Relaxed crystal structures

Cs2InBr5 (P4/mmm), relaxed in r2SCAN+rVV10:
{"group": "P4/mmm", "cell": {"a": 7.625, "c": 5.462}, "sites": [["In", "1a", 0, 0, 0], ["Br", "1b", 0, 0, 0.5], ["Br", "4j", 0.2458, 0.2458, 0], ["Cs", "2e", 0, 0.5, 0.5]]}

Cs2InBr3F2 (P4/mmm), relaxed in r2SCAN+rVV10:
{"group": "P4/mmm", "cell": {"a": 4.246, "c": 13.338}, "sites": [["In", "1a", 0, 0, 0], ["F", "2f", 0, 0.5, 0], ["Br", "2g", 0, 0, 0.1951], ["Cs", "2h", 0.5, 0.5, 0.3404], ["Br", "1b", 0, 0, 0.5]]}

Rb2InI3F2 (P4/mmm), relaxed in r2SCAN+rVV10:
{"group": "P4/mmm", "cell": {"a": 4.293, "c": 14.018}, "sites": [["In", "1a", 0, 0, 0], ["F", "2f", 0, 0.5, 0], ["I", "2g", 0, 0, 0.2003], ["Rb", "2h", 0.5, 0.5, 0.343], ["I", "1b", 0, 0, 0.5]]}

Cs2InBr5 (Pnma), relaxed in r2SCAN+rVV10:
{"group": "Pnma", "cell": {"a": 9.647, "b": 7.7, "c": 15.591}, "sites": [["In", "4c", 0.19, 0.25, 0.0687], ["Br", "4a", 0, 0, 0], ["Br", "8d", 0.3469, -0.0061, 0.1213], ["Br", "4c", 0.2989, 0.25, 0.9123], ["Br", "4c", 0.0272, 0.25, 0.2023], ["Cs", "4c", 0.68, 0.25, 0.0808], ["Cs", "4c", 0.9654, 0.25, 0.7984]]}

Cs2TlInBr6 (P21/c), relaxed in r2SCAN+rVV10:
{"group": "P2_1/n", "cell": {"a": 8.054, "b": 8.126, "c": 11.537, "beta": 90.4}, "sites": [["In", "2a", 0, 0, 0], ["Tl", "2d", 0, 0, 0.5], ["Cs", "4e", 0.5128, 0.9503, 0.2501], ["Br", "4e", 0.0559, -0.0041, 0.2299], ["Br", "4e", 0.7286, 0.1871, 0.0312], ["Br", "4e", 0.1848, 0.2733, 0.9768]]}

ScInSi2Se6 (R3), relaxed in r2SCAN+rVV10:
{"group": "R3", "cell": {"a": 6.502, "c": 20.269}, "sites": [["In", "3a", 0, 0, 0.3333], ["Sc", "3a", 0, 0, 0.6663], ["Si", "3a", 0, 0, 0.0559], ["Si", "3a", 0, 0, 0.9441], ["Se", "9b", 0.6599, 0.9925, 0.2468], ["Se", "9b", 0.3258, 0.0006, 0.753]]}
